Relaxed structures from a DFT study of an adlayer of atomic Si on Co/Si-terminated CoSi2(110)

They can include metastable forms and reference structures, such as a clean host or a free molecule. Learned potentials proposed many of the starting structures, and made any amorphous part.

A slab (Co30Si69), relaxed in rev-vdW-DF2 with the first 54 atoms held:
99
Lattice="11.3475 0 0 -3.7825 10.6985 0 0 0 25" pbc="T T F"
Co 0 0 6
Si 6.935 0.446 6
Si 9.456 1.337 6
Co 5.043 1.783 6
Si 0.63 2.229 6
Si 3.152 3.12 6
Co -1.261 3.566 6
Si 5.674 4.012 6
Si 8.195 4.904 6
Co 3.783 5.349 6
Si -0.63 5.795 6
Si 1.891 6.687 6
Co -2.522 7.132 6
Si 4.413 7.578 6
Si 6.935 8.47 6
Co 2.522 8.915 6
Si -1.891 9.361 6
Si 0.63 10.253 6
Si 1.261 0.446 7.891
Co 8.195 0.892 7.891
Si 3.783 1.337 7.891
Si 6.304 2.229 7.891
Co 1.891 2.675 7.891
Si 8.826 3.12 7.891
Si 0 4.012 7.891
Co 6.935 4.458 7.891
Si 2.522 4.904 7.891
Si 5.043 5.795 7.891
Co 0.63 6.241 7.891
Si 7.565 6.687 7.891
Si -1.261 7.578 7.891
Co 5.674 8.024 7.891
Si 1.261 8.47 7.891
Si 3.782 9.361 7.891
Co -0.63 9.807 7.891
Si 6.304 10.253 7.891
Co 0 0 9.783
Si 6.935 0.446 9.783
Si 9.456 1.337 9.783
Co 5.043 1.783 9.783
Si 0.63 2.229 9.783
Si 3.152 3.12 9.783
Co -1.261 3.566 9.783
Si 5.674 4.012 9.783
Si 8.195 4.904 9.783
Co 3.783 5.349 9.783
Si -0.63 5.795 9.783
Si 1.891 6.687 9.783
Co -2.522 7.132 9.783
Si 4.413 7.578 9.783
Si 6.935 8.47 9.783
Co 2.522 8.915 9.783
Si -1.891 9.361 9.783
Si 0.63 10.253 9.783
Si 3.763 1.366 11.635
Co 1.874 2.679 11.638
Si 1.235 0.452 11.689
Co 8.223 0.88 11.674
Si 6.32 2.226 11.662
Si 8.851 3.098 11.667
Si -0.027 3.979 11.707
Co 6.957 4.489 11.674
Si 2.531 4.905 11.682
Si 5.006 5.794 11.686
Co 0.588 6.226 11.711
Si 7.581 6.732 11.696
Si -1.304 7.55 11.745
Co 5.679 8.021 11.656
Si 1.283 8.444 11.664
Si 3.779 9.348 11.662
Co -0.637 9.797 11.664
Si 6.354 10.25 11.685
Si 8.293 4.971 13.377
Si 0.706 10.339 13.409
Si 9.517 1.326 13.495
Co 4.99 1.836 13.527
Si 1.94 6.669 13.519
Si 6.797 8.427 13.53
Si 7.019 0.387 13.581
Si 0.665 2.262 13.578
Si 3.085 3.115 13.571
Si 5.756 3.985 13.601
Co 3.79 5.305 13.631
Si 4.435 7.621 13.623
Co 2.525 8.864 13.583
Si -1.709 9.382 13.554
Co -3.751 10.697 13.639
Co 10.034 3.524 13.666
Si -0.552 5.739 13.674
Co 8.754 7.204 13.883
Si 6.531 2.003 15.293
Si 5.147 5.878 15.292
Si -0.666 7.584 15.255
Si 8.431 3.537 15.366
Si 1.155 9.14 15.411
Si 8.031 9.345 15.382
Si 7.503 5.81 15.497
Si 4.265 0.976 15.661
Si -2.576 7.467 16.613

A slab (Co30Si69), relaxed in rev-vdW-DF2 with the first 54 atoms held:
99
Lattice="11.3475 0 0 -3.7825 10.6985 0 0 0 25" pbc="T T F"
Co 0 0 6
Si 6.935 0.446 6
Si 9.456 1.337 6
Co 5.043 1.783 6
Si 0.63 2.229 6
Si 3.152 3.12 6
Co -1.261 3.566 6
Si 5.674 4.012 6
Si 8.195 4.904 6
Co 3.783 5.349 6
Si -0.63 5.795 6
Si 1.891 6.687 6
Co -2.522 7.132 6
Si 4.413 7.578 6
Si 6.935 8.47 6
Co 2.522 8.915 6
Si -1.891 9.361 6
Si 0.63 10.253 6
Si 1.261 0.446 7.891
Co 8.195 0.892 7.891
Si 3.783 1.337 7.891
Si 6.304 2.229 7.891
Co 1.891 2.675 7.891
Si 8.826 3.12 7.891
Si 0 4.012 7.891
Co 6.935 4.458 7.891
Si 2.522 4.904 7.891
Si 5.043 5.795 7.891
Co 0.63 6.241 7.891
Si 7.565 6.687 7.891
Si -1.261 7.578 7.891
Co 5.674 8.024 7.891
Si 1.261 8.47 7.891
Si 3.782 9.361 7.891
Co -0.63 9.807 7.891
Si 6.304 10.253 7.891
Co 0 0 9.783
Si 6.935 0.446 9.783
Si 9.456 1.337 9.783
Co 5.043 1.783 9.783
Si 0.63 2.229 9.783
Si 3.152 3.12 9.783
Co -1.261 3.566 9.783
Si 5.674 4.012 9.783
Si 8.195 4.904 9.783
Co 3.783 5.349 9.783
Si -0.63 5.795 9.783
Si 1.891 6.687 9.783
Co -2.522 7.132 9.783
Si 4.413 7.578 9.783
Si 6.935 8.47 9.783
Co 2.522 8.915 9.783
Si -1.891 9.361 9.783
Si 0.63 10.253 9.783
Si 3.757 1.312 11.633
Si 6.325 2.214 11.649
Si 2.471 4.9 11.622
Si 5.093 5.835 11.608
Co -0.644 9.801 11.642
Si 1.242 0.428 11.71
Co 8.234 0.895 11.691
Co 1.857 2.652 11.689
Si 8.855 3.114 11.712
Si -0.027 4.022 11.694
Co 6.963 4.453 11.673
Co 0.619 6.26 11.7
Si 7.583 6.697 11.688
Si -1.286 7.572 11.68
Co 5.681 8.046 11.668
Si 1.266 8.478 11.66
Si 3.782 9.375 11.667
Si 6.34 10.259 11.715
Co 3.846 5.25 13.384
Si 6.912 0.432 13.519
Co 5.008 1.764 13.51
Si 3.127 3.13 13.533
Si 5.691 3.963 13.507
Si -0.689 5.785 13.52
Si 6.949 8.487 13.52
Co 2.524 8.9 13.526
Si -1.822 9.312 13.542
Si 0.629 10.21 13.542
Si 9.465 1.296 13.618
Si 0.616 2.291 13.62
Co 10.058 3.579 13.622
Si 8.146 4.934 13.607
Si 1.915 6.694 13.575
Co -2.524 7.151 13.571
Si 4.427 7.573 13.583
Co -3.709 10.692 13.666
Si 1.375 0.511 15.42
Si 3.701 1.431 15.389
Si 2.563 5.21 15.355
Si 4.858 5.954 15.365
Si 6.075 2.245 15.504
Si 8.899 3.109 15.454
Si 8.039 0.834 15.713
Si 1.815 2.955 15.719
Si 6.825 4.544 15.702

A slab (Co30Si69), relaxed in rev-vdW-DF2 with the first 54 atoms held:
99
Lattice="11.3475 0 0 -3.7825 10.6985 0 0 0 25" pbc="T T F"
Co 0 0 6
Si 6.935 0.446 6
Si 9.456 1.337 6
Co 5.043 1.783 6
Si 0.63 2.229 6
Si 3.152 3.12 6
Co -1.261 3.566 6
Si 5.674 4.012 6
Si 8.195 4.904 6
Co 3.783 5.349 6
Si -0.63 5.795 6
Si 1.891 6.687 6
Co -2.522 7.132 6
Si 4.413 7.578 6
Si 6.935 8.47 6
Co 2.522 8.915 6
Si -1.891 9.361 6
Si 0.63 10.253 6
Si 1.261 0.446 7.891
Co 8.195 0.892 7.891
Si 3.783 1.337 7.891
Si 6.304 2.229 7.891
Co 1.891 2.675 7.891
Si 8.826 3.12 7.891
Si 0 4.012 7.891
Co 6.935 4.458 7.891
Si 2.522 4.904 7.891
Si 5.043 5.795 7.891
Co 0.63 6.241 7.891
Si 7.565 6.687 7.891
Si -1.261 7.578 7.891
Co 5.674 8.024 7.891
Si 1.261 8.47 7.891
Si 3.782 9.361 7.891
Co -0.63 9.807 7.891
Si 6.304 10.253 7.891
Co 0 0 9.783
Si 6.935 0.446 9.783
Si 9.456 1.337 9.783
Co 5.043 1.783 9.783
Si 0.63 2.229 9.783
Si 3.152 3.12 9.783
Co -1.261 3.566 9.783
Si 5.674 4.012 9.783
Si 8.195 4.904 9.783
Co 3.783 5.349 9.783
Si -0.63 5.795 9.783
Si 1.891 6.687 9.783
Co -2.522 7.132 9.783
Si 4.413 7.578 9.783
Si 6.935 8.47 9.783
Co 2.522 8.915 9.783
Si -1.891 9.361 9.783
Si 0.63 10.253 9.783
Si 3.749 1.309 11.611
Si 6.326 2.227 11.635
Co 1.849 2.659 11.649
Si 2.472 4.899 11.602
Si 5.078 5.797 11.637
Si 1.254 0.394 11.677
Co 8.235 0.908 11.715
Si -0.039 4.049 11.683
Co 7.001 4.459 11.69
Co 0.614 6.252 11.689
Si 7.591 6.702 11.699
Si -1.289 7.571 11.675
Co 5.666 8.019 11.697
Si 1.268 8.463 11.66
Si 3.79 9.38 11.667
Co -0.629 9.791 11.663
Si 6.338 10.248 11.731
Si 8.881 3.126 11.757
Si 0.541 2.204 13.368
Co 3.799 5.173 13.411
Si 6.869 0.452 13.516
Co 4.978 1.83 13.459
Si 5.699 3.974 13.489
Si 6.951 8.48 13.531
Co 2.533 8.891 13.523
Si -1.856 9.329 13.522
Si 9.44 1.296 13.648
Si 3.031 3.046 13.568
Si 8.156 4.936 13.648
Si -0.648 5.848 13.551
Si 1.876 6.691 13.602
Co -2.513 7.156 13.587
Si 4.4 7.506 13.601
Si 0.629 10.192 13.593
Co -3.688 10.689 13.691
Co -1.197 3.625 13.783
Si 3.732 1.081 15.31
Si 2.387 5.035 15.272
Si 1.268 1.077 15.394
Si 5.971 2.16 15.506
Si 8.834 3.108 15.523
Si 0.508 3.425 15.461
Si 4.698 5.903 15.45
Si 8.005 0.825 15.729
Si 6.715 4.467 15.728

A slab (Co30Si72), relaxed in rev-vdW-DF2 with the first 54 atoms held:
102
Lattice="11.3475 0 0 -3.7825 10.6985 0 0 0 25" pbc="T T F"
Co 0 0 6
Si 6.935 0.446 6
Si 9.456 1.337 6
Co 5.043 1.783 6
Si 0.63 2.229 6
Si 3.152 3.12 6
Co -1.261 3.566 6
Si 5.674 4.012 6
Si 8.195 4.904 6
Co 3.783 5.349 6
Si -0.63 5.795 6
Si 1.891 6.687 6
Co -2.522 7.132 6
Si 4.413 7.578 6
Si 6.935 8.47 6
Co 2.522 8.915 6
Si -1.891 9.361 6
Si 0.63 10.253 6
Si 1.261 0.446 7.891
Co 8.195 0.892 7.891
Si 3.783 1.337 7.891
Si 6.304 2.229 7.891
Co 1.891 2.675 7.891
Si 8.826 3.12 7.891
Si 0 4.012 7.891
Co 6.935 4.458 7.891
Si 2.522 4.904 7.891
Si 5.043 5.795 7.891
Co 0.63 6.241 7.891
Si 7.565 6.687 7.891
Si -1.261 7.578 7.891
Co 5.674 8.024 7.891
Si 1.261 8.47 7.891
Si 3.782 9.361 7.891
Co -0.63 9.807 7.891
Si 6.304 10.253 7.891
Co 0 0 9.783
Si 6.935 0.446 9.783
Si 9.456 1.337 9.783
Co 5.043 1.783 9.783
Si 0.63 2.229 9.783
Si 3.152 3.12 9.783
Co -1.261 3.566 9.783
Si 5.674 4.012 9.783
Si 8.195 4.904 9.783
Co 3.783 5.349 9.783
Si -0.63 5.795 9.783
Si 1.891 6.687 9.783
Co -2.522 7.132 9.783
Si 4.413 7.578 9.783
Si 6.935 8.47 9.783
Co 2.522 8.915 9.783
Si -1.891 9.361 9.783
Si 0.63 10.253 9.783
Si 5.066 5.763 11.62
Co 5.664 8.023 11.634
Si 1.235 0.44 11.706
Co 8.196 0.902 11.707
Si 3.78 1.328 11.658
Si 6.297 2.216 11.661
Co 1.866 2.666 11.684
Si 8.851 3.136 11.683
Si -0.016 4.044 11.684
Co 6.956 4.445 11.665
Si 2.499 4.905 11.652
Co 0.646 6.273 11.676
Si 7.57 6.69 11.655
Si -1.275 7.589 11.686
Si 1.296 8.492 11.735
Si 3.757 9.382 11.697
Co -0.624 9.812 11.707
Si 6.288 10.244 11.651
Si 4.397 7.452 13.365
Si 3.144 3.079 13.524
Si 5.67 3.98 13.48
Co 3.798 5.268 13.513
Si -0.678 5.853 13.522
Co 8.781 7.183 13.538
Si 6.896 8.471 13.517
Co 11.221 0.039 13.616
Si 6.947 0.442 13.607
Si 9.387 1.439 13.581
Co 5.045 1.758 13.565
Si 0.58 2.275 13.566
Co -1.288 3.647 13.609
Si 8.135 4.982 13.564
Si 1.828 6.689 13.644
Si -1.932 9.408 13.566
Si 0.66 10.206 13.591
Co 2.633 8.888 13.711
Si 2.478 5.111 15.421
Si 3.799 1.422 15.488
Si 8.995 3.381 15.53
Si 4.726 6.072 15.536
Si 4.31 8.549 15.463
Si 6.149 10.225 15.492
Si 0.958 0.378 15.594
Si 6.035 2.332 15.572
Si 6.772 4.648 15.641
Si 1.796 2.756 15.674
Si -0.717 9.819 15.728
Si 8.115 1.162 15.753

A slab (Co30Si72), relaxed in rev-vdW-DF2 with the first 54 atoms held:
102
Lattice="11.3475 0 0 -3.7825 10.6985 0 0 0 25" pbc="T T F"
Co 0 0 6
Si 6.935 0.446 6
Si 9.456 1.337 6
Co 5.043 1.783 6
Si 0.63 2.229 6
Si 3.152 3.12 6
Co -1.261 3.566 6
Si 5.674 4.012 6
Si 8.195 4.904 6
Co 3.783 5.349 6
Si -0.63 5.795 6
Si 1.891 6.687 6
Co -2.522 7.132 6
Si 4.413 7.578 6
Si 6.935 8.47 6
Co 2.522 8.915 6
Si -1.891 9.361 6
Si 0.63 10.253 6
Si 1.261 0.446 7.891
Co 8.195 0.892 7.891
Si 3.783 1.337 7.891
Si 6.304 2.229 7.891
Co 1.891 2.675 7.891
Si 8.826 3.12 7.891
Si 0 4.012 7.891
Co 6.935 4.458 7.891
Si 2.522 4.904 7.891
Si 5.043 5.795 7.891
Co 0.63 6.241 7.891
Si 7.565 6.687 7.891
Si -1.261 7.578 7.891
Co 5.674 8.024 7.891
Si 1.261 8.47 7.891
Si 3.782 9.361 7.891
Co -0.63 9.807 7.891
Si 6.304 10.253 7.891
Co 0 0 9.783
Si 6.935 0.446 9.783
Si 9.456 1.337 9.783
Co 5.043 1.783 9.783
Si 0.63 2.229 9.783
Si 3.152 3.12 9.783
Co -1.261 3.566 9.783
Si 5.674 4.012 9.783
Si 8.195 4.904 9.783
Co 3.783 5.349 9.783
Si -0.63 5.795 9.783
Si 1.891 6.687 9.783
Co -2.522 7.132 9.783
Si 4.413 7.578 9.783
Si 6.935 8.47 9.783
Co 2.522 8.915 9.783
Si -1.891 9.361 9.783
Si 0.63 10.253 9.783
Si 3.798 1.377 11.649
Si 6.36 2.229 11.602
Co 6.97 4.472 11.647
Si 5.059 5.802 11.61
Si 1.197 0.452 11.745
Co 8.22 0.849 11.652
Co 1.855 2.655 11.729
Si 8.844 3.121 11.661
Si -0.031 3.996 11.736
Si 2.522 4.906 11.688
Co 0.626 6.24 11.732
Si 7.591 6.691 11.653
Si -1.27 7.569 11.696
Co 5.64 8.044 11.663
Si 1.268 8.462 11.704
Si 3.726 9.342 11.69
Co -0.646 9.84 11.678
Si 6.345 10.234 11.669
Si 9.508 1.31 13.402
Si 5.713 4.033 13.446
Si 6.911 8.34 13.421
Si 0.68 10.361 13.412
Si 6.996 0.398 13.514
Co 5.205 1.813 13.547
Si 3.244 3.119 13.493
Si 8.214 4.936 13.493
Co 3.868 5.359 13.527
Si 4.36 7.566 13.497
Si -1.841 9.446 13.537
Si -0.589 5.731 13.649
Co -2.494 7.123 13.64
Si 0.602 2.172 13.671
Co 9.978 3.535 13.673
Si 1.872 6.609 13.712
Co 2.455 8.893 13.814
Co 7.478 10.539 13.82
Si 8.719 2.577 15.387
Si -1.226 7.922 15.361
Si 9.449 0.202 15.491
Si 6.2 2.724 15.505
Si 2.687 4.856 15.484
Si 3.993 9.123 15.521
Si 4.222 1.162 15.555
Si 2.124 2.474 15.568
Si 5.094 5.112 15.592
Si 5.755 7.465 15.638
Si 7.835 8.886 15.579
Si 0.786 9.311 15.55

A slab (Co30Si72), relaxed in rev-vdW-DF2 with the first 54 atoms held:
102
Lattice="11.3475 0 0 -3.7825 10.6985 0 0 0 25" pbc="T T F"
Co 0 0 6
Si 6.935 0.446 6
Si 9.456 1.337 6
Co 5.043 1.783 6
Si 0.63 2.229 6
Si 3.152 3.12 6
Co -1.261 3.566 6
Si 5.674 4.012 6
Si 8.195 4.904 6
Co 3.783 5.349 6
Si -0.63 5.795 6
Si 1.891 6.687 6
Co -2.522 7.132 6
Si 4.413 7.578 6
Si 6.935 8.47 6
Co 2.522 8.915 6
Si -1.891 9.361 6
Si 0.63 10.253 6
Si 1.261 0.446 7.891
Co 8.195 0.892 7.891
Si 3.783 1.337 7.891
Si 6.304 2.229 7.891
Co 1.891 2.675 7.891
Si 8.826 3.12 7.891
Si 0 4.012 7.891
Co 6.935 4.458 7.891
Si 2.522 4.904 7.891
Si 5.043 5.795 7.891
Co 0.63 6.241 7.891
Si 7.565 6.687 7.891
Si -1.261 7.578 7.891
Co 5.674 8.024 7.891
Si 1.261 8.47 7.891
Si 3.782 9.361 7.891
Co -0.63 9.807 7.891
Si 6.304 10.253 7.891
Co 0 0 9.783
Si 6.935 0.446 9.783
Si 9.456 1.337 9.783
Co 5.043 1.783 9.783
Si 0.63 2.229 9.783
Si 3.152 3.12 9.783
Co -1.261 3.566 9.783
Si 5.674 4.012 9.783
Si 8.195 4.904 9.783
Co 3.783 5.349 9.783
Si -0.63 5.795 9.783
Si 1.891 6.687 9.783
Co -2.522 7.132 9.783
Si 4.413 7.578 9.783
Si 6.935 8.47 9.783
Co 2.522 8.915 9.783
Si -1.891 9.361 9.783
Si 0.63 10.253 9.783
Co 8.205 0.891 11.645
Si 6.31 2.221 11.631
Co 6.936 4.452 11.642
Si 5.049 5.791 11.616
Co 5.686 8.026 11.641
Si 1.252 0.448 11.703
Si 3.793 1.349 11.68
Co 1.857 2.688 11.724
Si 8.843 3.143 11.683
Si -0.062 4.016 11.744
Si 2.523 4.923 11.679
Co 0.628 6.248 11.695
Si 7.596 6.716 11.676
Si -1.283 7.593 11.708
Si 1.289 8.492 11.733
Si 3.764 9.373 11.661
Co -0.62 9.821 11.707
Si 6.323 10.23 11.652
Si 9.466 1.352 13.409
Si 4.42 7.531 13.393
Si 6.967 0.459 13.512
Si 3.182 3.124 13.544
Si 5.659 4.041 13.481
Si 8.062 4.95 13.459
Si 6.951 8.469 13.519
Co 11.304 0.015 13.64
Co 5.122 1.806 13.582
Si 0.587 2.303 13.617
Co 3.814 5.342 13.559
Si -0.602 5.795 13.56
Si 1.841 6.736 13.644
Co -2.519 7.128 13.621
Si -1.885 9.384 13.592
Si 0.657 10.266 13.577
Co 2.625 8.962 13.689
Co 9.915 3.591 13.808
Si 4.257 8.847 15.387
Si 8.787 2.246 15.507
Si 6.304 2.492 15.482
Si 2.483 5.204 15.454
Si 9.16 5.433 15.506
Si 6.027 10.651 15.462
Si 1.054 0.468 15.57
Si 3.987 1.508 15.557
Si 6.67 4.901 15.632
Si 4.681 6.316 15.586
Si 1.938 2.806 15.706
Si -0.614 9.917 15.745

A slab (Co30Si75), relaxed in rev-vdW-DF2 with the first 54 atoms held:
105
Lattice="11.3475 0 0 -3.7825 10.6985 0 0 0 25" pbc="T T F"
Co 0 0 6
Si 6.935 0.446 6
Si 9.456 1.337 6
Co 5.043 1.783 6
Si 0.63 2.229 6
Si 3.152 3.12 6
Co -1.261 3.566 6
Si 5.674 4.012 6
Si 8.195 4.904 6
Co 3.783 5.349 6
Si -0.63 5.795 6
Si 1.891 6.687 6
Co -2.522 7.132 6
Si 4.413 7.578 6
Si 6.935 8.47 6
Co 2.522 8.915 6
Si -1.891 9.361 6
Si 0.63 10.253 6
Si 1.261 0.446 7.891
Co 8.195 0.892 7.891
Si 3.783 1.337 7.891
Si 6.304 2.229 7.891
Co 1.891 2.675 7.891
Si 8.826 3.12 7.891
Si 0 4.012 7.891
Co 6.935 4.458 7.891
Si 2.522 4.904 7.891
Si 5.043 5.795 7.891
Co 0.63 6.241 7.891
Si 7.565 6.687 7.891
Si -1.261 7.578 7.891
Co 5.674 8.024 7.891
Si 1.261 8.47 7.891
Si 3.782 9.361 7.891
Co -0.63 9.807 7.891
Si 6.304 10.253 7.891
Co 0 0 9.783
Si 6.935 0.446 9.783
Si 9.456 1.337 9.783
Co 5.043 1.783 9.783
Si 0.63 2.229 9.783
Si 3.152 3.12 9.783
Co -1.261 3.566 9.783
Si 5.674 4.012 9.783
Si 8.195 4.904 9.783
Co 3.783 5.349 9.783
Si -0.63 5.795 9.783
Si 1.891 6.687 9.783
Co -2.522 7.132 9.783
Si 4.413 7.578 9.783
Si 6.935 8.47 9.783
Co 2.522 8.915 9.783
Si -1.891 9.361 9.783
Si 0.63 10.253 9.783
Si 3.777 1.339 11.641
Si 6.318 2.229 11.64
Si 5.063 5.793 11.644
Si 1.253 8.453 11.637
Si 3.776 9.372 11.641
Co -0.633 9.804 11.628
Si 1.223 0.457 11.707
Co 8.232 0.892 11.703
Co 1.881 2.662 11.698
Si 8.843 3.12 11.688
Si -0.013 4.005 11.724
Co 6.965 4.462 11.696
Si 2.518 4.892 11.666
Co 0.618 6.231 11.699
Si 7.587 6.692 11.706
Si -1.284 7.549 11.715
Co 5.671 8.029 11.666
Si 6.335 10.244 11.706
Si -1.835 9.411 13.418
Si 6.942 0.441 13.51
Co 5.048 1.756 13.539
Si 3.146 3.124 13.534
Si 5.689 3.971 13.502
Si 1.886 6.668 13.536
Si 4.355 7.581 13.467
Co 2.497 8.933 13.536
Si 0.624 10.252 13.46
Si 9.458 1.3 13.603
Si 0.62 2.209 13.628
Co 10.032 3.54 13.601
Si 8.177 4.964 13.618
Co 3.833 5.351 13.559
Si -0.657 5.799 13.636
Si 6.817 8.403 13.582
Co 8.785 7.212 13.654
Co 7.543 10.606 13.686
Si 3.823 1.454 15.507
Si 2.607 4.939 15.497
Si 1.288 8.451 15.476
Si 6.109 2.156 15.554
Si 9.139 3.227 15.594
Si 4.887 5.715 15.595
Si -2.65 8.66 15.552
Si 3.464 9.344 15.599
Si 1.793 2.689 15.741
Si 6.909 4.406 15.701
Si 0.565 6.191 15.739
Si 5.417 8.046 15.692
Si -0.578 9.878 15.668
Si 6.706 10.102 15.74
Si 8.187 0.885 15.781

A slab (Co30Si75), relaxed in rev-vdW-DF2 with the first 54 atoms held:
105
Lattice="11.3475 0 0 -3.7825 10.6985 0 0 0 25" pbc="T T F"
Co 0 0 6
Si 6.935 0.446 6
Si 9.456 1.337 6
Co 5.043 1.783 6
Si 0.63 2.229 6
Si 3.152 3.12 6
Co -1.261 3.566 6
Si 5.674 4.012 6
Si 8.195 4.904 6
Co 3.783 5.349 6
Si -0.63 5.795 6
Si 1.891 6.687 6
Co -2.522 7.132 6
Si 4.413 7.578 6
Si 6.935 8.47 6
Co 2.522 8.915 6
Si -1.891 9.361 6
Si 0.63 10.253 6
Si 1.261 0.446 7.891
Co 8.195 0.892 7.891
Si 3.783 1.337 7.891
Si 6.304 2.229 7.891
Co 1.891 2.675 7.891
Si 8.826 3.12 7.891
Si 0 4.012 7.891
Co 6.935 4.458 7.891
Si 2.522 4.904 7.891
Si 5.043 5.795 7.891
Co 0.63 6.241 7.891
Si 7.565 6.687 7.891
Si -1.261 7.578 7.891
Co 5.674 8.024 7.891
Si 1.261 8.47 7.891
Si 3.782 9.361 7.891
Co -0.63 9.807 7.891
Si 6.304 10.253 7.891
Co 0 0 9.783
Si 6.935 0.446 9.783
Si 9.456 1.337 9.783
Co 5.043 1.783 9.783
Si 0.63 2.229 9.783
Si 3.152 3.12 9.783
Co -1.261 3.566 9.783
Si 5.674 4.012 9.783
Si 8.195 4.904 9.783
Co 3.783 5.349 9.783
Si -0.63 5.795 9.783
Si 1.891 6.687 9.783
Co -2.522 7.132 9.783
Si 4.413 7.578 9.783
Si 6.935 8.47 9.783
Co 2.522 8.915 9.783
Si -1.891 9.361 9.783
Si 0.63 10.253 9.783
Si 2.51 4.895 11.641
Si 5.077 5.777 11.61
Co 5.665 8.04 11.625
Si 1.231 0.446 11.697
Co 8.202 0.904 11.724
Si 3.775 1.334 11.658
Si 6.286 2.206 11.688
Co 1.857 2.662 11.691
Si 8.855 3.132 11.689
Si -0.023 4.029 11.704
Co 6.961 4.44 11.683
Co 0.609 6.257 11.701
Si 7.58 6.688 11.678
Si -1.306 7.566 11.704
Si 1.299 8.473 11.698
Si 3.764 9.383 11.672
Co -0.615 9.796 11.678
Si 6.319 10.276 11.685
Si 4.419 7.518 13.406
Si 3.145 3.146 13.487
Si 5.676 3.951 13.497
Co 3.84 5.326 13.507
Si 1.926 6.653 13.492
Si 6.832 8.435 13.472
Si -1.877 9.418 13.454
Si 0.661 10.188 13.547
Si 6.954 0.461 13.604
Si 9.439 1.397 13.588
Co 4.987 1.731 13.624
Si 0.621 2.214 13.588
Si 8.165 4.97 13.573
Si -0.674 5.893 13.596
Co -1.259 3.624 13.659
Co 8.738 7.218 13.66
Co 2.59 8.892 13.713
Co 7.491 10.659 13.7
Si 2.748 4.988 15.522
Si 4.838 6.128 15.511
Si -2.883 8.728 15.54
Si 6.204 10.055 15.494
Si 3.777 1.366 15.59
Si 8.876 3.334 15.613
Si 6.769 4.59 15.643
Si 4.216 8.57 15.572
Si 5.992 2.258 15.65
Si 1.848 2.775 15.678
Si -0.227 4.048 15.7
Si 0.721 6.272 15.662
Si 1.456 8.574 15.691
Si -0.634 9.784 15.732
Si 8.13 1.091 15.806

A slab (Co30Si75), relaxed in rev-vdW-DF2 with the first 54 atoms held:
105
Lattice="11.3475 0 0 -3.7825 10.6985 0 0 0 25" pbc="T T F"
Co 0 0 6
Si 6.935 0.446 6
Si 9.456 1.337 6
Co 5.043 1.783 6
Si 0.63 2.229 6
Si 3.152 3.12 6
Co -1.261 3.566 6
Si 5.674 4.012 6
Si 8.195 4.904 6
Co 3.783 5.349 6
Si -0.63 5.795 6
Si 1.891 6.687 6
Co -2.522 7.132 6
Si 4.413 7.578 6
Si 6.935 8.47 6
Co 2.522 8.915 6
Si -1.891 9.361 6
Si 0.63 10.253 6
Si 1.261 0.446 7.891
Co 8.195 0.892 7.891
Si 3.783 1.337 7.891
Si 6.304 2.229 7.891
Co 1.891 2.675 7.891
Si 8.826 3.12 7.891
Si 0 4.012 7.891
Co 6.935 4.458 7.891
Si 2.522 4.904 7.891
Si 5.043 5.795 7.891
Co 0.63 6.241 7.891
Si 7.565 6.687 7.891
Si -1.261 7.578 7.891
Co 5.674 8.024 7.891
Si 1.261 8.47 7.891
Si 3.782 9.361 7.891
Co -0.63 9.807 7.891
Si 6.304 10.253 7.891
Co 0 0 9.783
Si 6.935 0.446 9.783
Si 9.456 1.337 9.783
Co 5.043 1.783 9.783
Si 0.63 2.229 9.783
Si 3.152 3.12 9.783
Co -1.261 3.566 9.783
Si 5.674 4.012 9.783
Si 8.195 4.904 9.783
Co 3.783 5.349 9.783
Si -0.63 5.795 9.783
Si 1.891 6.687 9.783
Co -2.522 7.132 9.783
Si 4.413 7.578 9.783
Si 6.935 8.47 9.783
Co 2.522 8.915 9.783
Si -1.891 9.361 9.783
Si 0.63 10.253 9.783
Co 8.215 0.909 11.639
Si 6.307 2.231 11.631
Si 5.041 5.782 11.631
Co 5.708 8.015 11.637
Si 3.813 9.368 11.617
Si 1.222 0.456 11.72
Si 3.774 1.343 11.664
Co 1.848 2.668 11.727
Si 8.828 3.142 11.675
Co 6.951 4.473 11.685
Si 2.515 4.894 11.669
Co 0.6 6.233 11.705
Si 7.616 6.72 11.695
Si -1.288 7.581 11.716
Si 1.295 8.469 11.685
Co -0.631 9.8 11.688
Si 6.329 10.242 11.66
Si -0.052 3.98 11.753
Si 6.963 0.448 13.467
Si 9.434 1.343 13.464
Si 3.151 3.112 13.55
Si 5.639 3.992 13.474
Si 8.092 5.027 13.541
Si -0.641 5.766 13.549
Si 1.921 6.719 13.484
Si 4.479 7.525 13.452
Si 6.911 8.419 13.525
Si -1.886 9.447 13.521
Si 0.704 10.217 13.501
Co 5.084 1.751 13.556
Co 3.792 5.35 13.573
Co 2.663 8.939 13.596
Si 0.578 2.239 13.662
Co 9.908 3.567 13.737
Co 7.455 10.65 13.667
Co -2.492 7.221 13.757
Si 5.982 10.466 15.429
Si 3.897 1.46 15.522
Si 6.175 2.344 15.515
Si 4.123 8.801 15.508
Si 6.562 4.732 15.645
Si 2.676 4.893 15.555
Si 4.668 6.252 15.631
Si 1.639 8.634 15.624
Si 8.615 1.96 15.657
Si 0.885 6.415 15.725
Si -0.425 9.851 15.712
Si 1.842 2.668 15.786
Si 8.937 4.38 15.778
Si -1.458 6.559 15.793
Si -2.628 8.73 15.813
